Relaxed structures: MgAuF5

In MgAuF5, one Mg atom in 4 was replaced by Fe, Ag or In. All runs used one cell of 28 atoms, in which the atoms and the lattice relaxed.

MgAuF5 (P-1), relaxed in HSE06:
{"group": "P-1", "cell": {"a": 3.818, "b": 5.144, "c": 5.46, "alpha": 91.68, "beta": 97.85, "gamma": 107.17}, "sites": [["Au", "1g", 0, 0.5, 0.5], ["F", "1d", 0.5, 0, 0], ["F", "2i", 0.1088, 0.3387, 0.801], ["F", "2i", 0.1783, 0.2465, 0.3262], ["Mg", "1a", 0, 0, 0]]}

MgAuF5 (P-1), relaxed in r2SCAN+rVV10:
{"group": "P-1", "cell": {"a": 3.797, "b": 4.907, "c": 5.36, "alpha": 91.11, "beta": 98.08, "gamma": 110.47}, "sites": [["Au", "1g", 0, 0.5, 0.5], ["F", "1d", 0.5, 0, 0], ["F", "2i", 0.1491, 0.3725, 0.8219], ["F", "2i", 0.1883, 0.2314, 0.3422], ["Mg", "1a", 0, 0, 0]]}

Fe substituting for Mg in MgAuF5 (P-1), 1 in 4, spin-polarized, relaxed in HSE06:
28
Lattice="-2.2748 4.5769 5.4595 -7.6569 0.0237 0.0366 -2.9607 -5.2758 5.3787" pbc="T T T"
Mg -3.828 0.012 0.018
Fe 0 0 0
F -1.89 0.072 0.143
F -7.47 0.953 1.675
F -3.915 1.026 1.762
Au -7.224 -2.625 2.725
Au -4.966 2.3 2.748
Au -1.137 2.288 2.73
F -4.596 -1.45 3.614
F -8.427 -1.457 3.66
F -2.935 -3.511 4.347
F -6.772 -3.518 4.356
F -4.493 1.387 4.362
F -8.283 1.403 4.462
Mg -4.536 -0.391 5.443
Mg -8.357 -0.284 5.432
F -6.446 -0.338 5.437
F -2.618 -0.349 5.419
F -4.61 -2.078 6.413
F -8.4 -2.062 6.512
F -9.957 2.836 6.528
F -6.12 2.843 6.519
F -4.465 0.782 7.215
F -8.296 0.775 7.261
Au -5.668 1.95 8.149
F -8.977 -1.701 9.113
F -5.422 -1.628 9.2
F -11.003 -0.747 10.732

Fe substituting for Mg in MgAuF5 (P-1), 1 in 4, spin-polarized, relaxed in PBEsol:
28
Lattice="-2.2716 4.447 5.4024 -7.6486 0.0347 0.0227 -2.9385 -5.161 5.357" pbc="T T T"
Mg -3.824 0.017 0.011
Fe 0 0 0
F -1.875 -0.007 0.051
F -7.599 0.952 1.775
F -3.781 1.015 1.791
Au -3.392 -2.562 2.682
Au -4.96 2.241 2.713
Au -1.136 2.224 2.701
F -8.441 -1.364 3.607
F -4.627 -1.35 3.589
F -6.71 -3.411 4.392
F -2.944 -3.426 4.392
F -4.413 1.447 4.377
F -8.24 1.454 4.415
Mg -4.519 -0.362 5.397
F -2.605 -0.357 5.38
Mg -8.339 -0.317 5.385
F -6.429 -0.34 5.391
F -8.445 -2.127 6.405
F -4.619 -2.133 6.367
F -9.915 2.747 6.39
F -6.149 2.731 6.39
F -8.232 0.671 7.193
F -4.417 0.685 7.175
Au -9.466 1.883 8.1
F -9.077 -1.694 8.991
F -5.26 -1.631 9.007
F -10.983 -0.673 10.731

Fe substituting for Mg in MgAuF5 (P-1), 1 in 4, spin-polarized, relaxed in r2SCAN:
28
Lattice="-2.3466 4.4007 5.3884 -7.638 0.1488 0.0391 -2.8684 -5.0053 5.3296" pbc="T T T"
Fe 0 0 0
Mg -3.819 0.074 0.02
F -1.888 0.07 0.134
F -7.46 0.984 1.737
F -3.855 1.002 1.799
Au -3.347 -2.456 2.672
Au -1.173 2.2 2.694
Au -4.992 2.275 2.714
F -4.598 -1.262 3.54
F -8.412 -1.216 3.579
F -6.627 -3.166 4.382
F -2.815 -3.215 4.384
F -4.444 1.496 4.389
F -8.218 1.579 4.479
Mg -4.522 -0.305 5.384
F -2.607 -0.302 5.359
Mg -8.331 -0.151 5.373
F -6.427 -0.228 5.379
F -4.635 -2.035 6.278
F -8.409 -1.952 6.368
F -6.226 2.71 6.375
F -10.038 2.759 6.374
F -8.255 0.807 7.217
F -4.441 0.76 7.178
Au -9.506 2 8.085
F -8.998 -1.458 8.958
F -5.393 -1.44 9.02
F -10.965 -0.526 10.623

Fe substituting for Mg in MgAuF5 (P-1), 1 in 4, spin-polarized, relaxed in r2SCAN+rVV10:
28
Lattice="-2.3921 4.3053 5.3377 -7.6159 0.1952 0.0725 -2.851 -4.8918 5.3086" pbc="T T T"
Fe 0 0 0
Mg -3.808 0.098 0.036
F -1.884 0.067 0.149
F -7.428 0.981 1.794
F -3.827 0.987 1.829
Au -3.334 -2.383 2.674
Au -1.196 2.153 2.669
Au -5.004 2.25 2.705
F -4.612 -1.193 3.507
F -8.412 -1.131 3.555
F -2.798 -3.092 4.404
F -6.589 -3.027 4.409
F -4.446 1.526 4.401
F -8.207 1.629 4.501
F -2.622 -0.293 5.323
Mg -4.531 -0.279 5.359
F -6.43 -0.196 5.359
Mg -8.328 -0.112 5.36
F -4.652 -2.02 6.218
F -8.413 -1.918 6.318
F -6.27 2.636 6.31
F -10.061 2.701 6.314
F -4.447 0.739 7.163
F -8.247 0.801 7.212
Au -9.525 1.992 8.044
F -9.032 -1.378 8.89
F -5.431 -1.372 8.925
F -10.975 -0.458 10.57

Ag substituting for Mg in MgAuF5 (P-1), 1 in 4, spin-polarized, relaxed in HSE06:
28
Lattice="-2.2551 4.5493 5.5001 -7.7438 -0.1021 0.0741 -3.1044 -5.4584 5.5229" pbc="T T T"
Mg -3.872 -0.051 0.037
Ag 0 0 0
F -1.976 -0.053 0.264
F -3.915 0.97 1.814
F -7.501 1.096 2.028
Au -3.521 -2.641 2.677
Au -4.999 2.224 2.787
Au -1.128 2.275 2.75
F -4.683 -1.474 3.676
F -8.49 -1.716 3.873
F -3.02 -3.489 4.298
F -4.612 1.283 4.411
F -8.569 1.23 4.469
F -6.792 -3.78 4.557
F -6.552 -0.506 5.549
Mg -4.614 -0.467 5.513
F -2.68 -0.455 5.511
Mg -8.49 -0.544 5.584
F -6.312 2.769 6.54
F -4.534 -2.241 6.628
F -8.491 -2.294 6.686
F -10.083 2.478 6.799
F -4.613 0.705 7.224
F -8.42 0.463 7.421
Au -9.582 1.63 8.42
F -5.602 -2.107 9.069
F -9.188 -1.981 9.283
F -11.127 -0.958 10.834

Ag substituting for Mg in MgAuF5 (P-1), 1 in 4, spin-polarized, relaxed in PBEsol:
28
Lattice="-2.2925 4.4012 5.4657 -7.7289 -0.0586 0.0978 -3.0865 -5.2817 5.5164" pbc="T T T"
Mg -3.864 -0.029 0.049
Ag 0 0 0
F -1.972 -0.093 0.305
F -3.85 0.928 1.861
F -7.488 1.013 2.103
Au -3.523 -2.554 2.683
Au -1.146 2.201 2.733
Au -5.011 2.171 2.782
F -4.739 -1.383 3.638
F -8.522 -1.59 3.834
F -3.002 -3.326 4.352
F -8.55 1.323 4.547
F -4.569 1.339 4.462
F -6.717 -3.564 4.611
F -6.554 -0.47 5.54
Mg -4.62 -0.451 5.501
F -2.689 -0.44 5.491
Mg -8.488 -0.488 5.579
F -4.558 -2.262 6.533
F -6.391 2.625 6.469
F -8.539 -2.278 6.618
F -10.106 2.387 6.728
F -4.586 0.651 7.246
F -8.369 0.444 7.442
Au -9.585 1.615 8.397
F -5.619 -1.953 8.977
F -9.257 -1.867 9.219
F -11.136 -0.846 10.775

Ag substituting for Mg in MgAuF5 (P-1), 1 in 4, spin-polarized, relaxed in r2SCAN:
28
Lattice="-2.3491 4.2778 5.4676 -7.7259 0.0257 0.1127 -3.0394 -5.0914 5.5359" pbc="T T T"
Ag 0 0 0
Mg -3.863 0.013 0.056
F -1.981 -0.1 0.284
F -3.833 0.941 1.873
F -7.511 0.992 2.193
Au -1.175 2.139 2.734
Au -5.037 2.152 2.79
Au -7.271 -2.62 2.962
F -4.732 -1.286 3.635
F -8.519 -1.429 3.849
F -2.93 -3.16 4.367
F -4.541 1.374 4.486
F -8.575 1.435 4.607
F -6.646 -3.339 4.652
Mg -4.621 -0.408 5.51
F -2.694 -0.407 5.502
Mg -8.493 -0.38 5.606
F -6.557 -0.394 5.558
F -4.539 -2.222 6.509
F -6.469 2.551 6.464
F -8.574 -2.162 6.63
F -10.184 2.372 6.75
F -4.595 0.641 7.267
F -8.382 0.498 7.481
Au -5.844 1.832 8.154
F -5.603 -1.78 8.923
F -9.281 -1.729 9.243
F -11.133 -0.688 10.832

Ag substituting for Mg in MgAuF5 (P-1), 1 in 4, spin-polarized, relaxed in r2SCAN+rVV10:
28
Lattice="-2.3907 4.161 5.4364 -7.6914 0.061 0.1579 -3.0348 -4.956 5.5339" pbc="T T T"
Ag 0 0 0
Mg -3.846 0.03 0.079
F -1.974 -0.106 0.322
F -3.805 0.913 1.909
F -7.486 0.948 2.288
Au -1.195 2.081 2.718
Au -5.041 2.111 2.797
Au -7.242 -2.521 2.996
F -4.75 -1.22 3.614
F -8.522 -1.342 3.85
F -2.919 -3.039 4.394
F -4.525 1.395 4.513
F -6.604 -3.186 4.701
F -8.579 1.479 4.664
Mg -4.63 -0.394 5.504
F -2.713 -0.397 5.485
F -6.558 -0.367 5.564
Mg -8.486 -0.34 5.624
F -6.513 2.452 6.427
F -4.537 -2.213 6.464
F -8.592 -2.129 6.615
F -10.198 2.305 6.734
F -4.595 0.608 7.278
F -8.366 0.486 7.514
Au -5.875 1.787 8.132
F -5.631 -1.682 8.84
F -9.312 -1.647 9.22
F -11.143 -0.629 10.807

In substituting for Mg in MgAuF5 (P-1), 1 in 4, spin-polarized, relaxed in HSE06:
28
Lattice="-2.3412 4.5371 5.4781 -7.7891 -0.02 0.1112 -3.0921 -5.3576 5.482" pbc="T T T"
In 0 0 0
Mg -3.895 -0.01 0.056
F -2 0.062 0.277
F -4.018 0.979 1.814
F -7.489 0.946 1.885
Au -1.171 2.269 2.739
Au -5.065 2.259 2.795
Au -7.372 -2.748 2.883
F -4.731 -1.483 3.649
F -8.597 -1.595 3.811
F -3.046 -3.493 4.371
F -4.651 1.319 4.414
F -6.9 -3.614 4.519
F -8.564 1.31 4.578
Mg -4.666 -0.458 5.514
F -6.611 -0.42 5.536
F -2.717 -0.41 5.48
Mg -8.556 -0.383 5.558
F -4.658 -2.151 6.493
F -6.322 2.774 6.552
F -8.571 -2.159 6.657
F -10.177 2.653 6.7
F -4.625 0.754 7.261
F -8.492 0.643 7.422
Au -5.85 1.907 8.188
F -5.734 -1.786 9.186
F -9.204 -1.819 9.258
F -11.222 -0.902 10.795

In substituting for Mg in MgAuF5 (P-1), 1 in 4, spin-polarized, relaxed in PBEsol:
28
Lattice="-2.3649 4.4114 5.4319 -7.7895 0.0113 0.1164 -3.0741 -5.21 5.456" pbc="T T T"
In 0 0 0
Mg -3.895 0.006 0.058
F -2.001 0.026 0.272
F -7.488 0.91 1.946
F -3.946 0.941 1.853
Au -3.504 -2.549 2.703
Au -1.182 2.206 2.716
Au -5.077 2.211 2.774
Au -7.359 -2.65 2.87
F -4.77 -1.396 3.607
F -8.63 -1.488 3.757
F -2.992 -3.314 4.413
F -4.619 1.373 4.449
F -6.833 -3.428 4.549
F -8.543 1.392 4.601
F -2.719 -0.399 5.444
Mg -8.559 -0.351 5.525
F -6.614 -0.394 5.502
Mg -4.67 -0.436 5.479
F -4.686 -2.18 6.403
F -6.395 2.64 6.455
F -8.609 -2.161 6.555
F -10.237 2.527 6.591
F -4.598 0.701 7.247
F -8.458 0.609 7.397
F -5.741 -1.697 9.059
F -9.282 -1.728 9.151
F -11.227 -0.814 10.733

In substituting for Mg in MgAuF5 (P-1), 1 in 4, spin-polarized, relaxed in r2SCAN:
28
Lattice="-2.4151 4.3282 5.4153 -7.7713 0.1009 0.1231 -3.0115 -5.0549 5.4488" pbc="T T T"
In 0 0 0
Mg -3.886 0.05 0.062
F -2 0.021 0.276
F -3.932 0.961 1.857
F -7.468 0.919 1.979
Au -3.471 -2.444 2.702
Au -1.208 2.164 2.708
Au -5.093 2.215 2.769
F -4.749 -1.291 3.59
F -8.593 -1.348 3.743
F -2.928 -3.16 4.422
F -4.589 1.427 4.459
F -6.745 -3.237 4.558
F -8.516 1.493 4.627
F -2.713 -0.363 5.432
Mg -4.66 -0.376 5.469
Mg -8.538 -0.25 5.518
F -6.599 -0.313 5.494
F -4.682 -2.119 6.36
F -6.453 2.611 6.429
F -8.609 -2.053 6.528
F -10.27 2.535 6.565
F -4.605 0.722 7.244
F -8.449 0.665 7.397
Au -9.727 1.818 8.285
F -5.73 -1.545 9.008
F -9.266 -1.587 9.13
F -11.198 -0.647 10.711

In substituting for Mg in MgAuF5 (P-1), 1 in 4, spin-polarized, relaxed in r2SCAN+rVV10:
28
Lattice="-2.4456 4.2248 5.3741 -7.7452 0.139 0.1457 -2.9914 -4.9277 5.4291" pbc="T T T"
In 0 0 0
Mg -3.873 0.07 0.073
F -1.995 -0.001 0.287
F -3.89 0.948 1.88
F -7.441 0.892 2.032
Au -3.457 -2.368 2.699
Au -1.223 2.112 2.687
Au -5.095 2.182 2.76
F -4.755 -1.215 3.556
F -8.583 -1.261 3.718
F -2.898 -3.027 4.434
F -4.571 1.456 4.471
F -6.69 -3.092 4.577
F -8.498 1.545 4.651
Mg -4.658 -0.351 5.445
F -2.719 -0.351 5.402
F -6.591 -0.282 5.474
Mg -8.524 -0.212 5.504
F -4.684 -2.109 6.298
F -6.493 2.528 6.372
F -8.611 -2.02 6.478
F -10.284 2.464 6.515
F -4.6 0.697 7.231
F -8.427 0.651 7.392
Au -9.725 1.804 8.25
F -5.742 -1.456 8.917
F -9.292 -1.512 9.068
F -11.187 -0.563 10.662
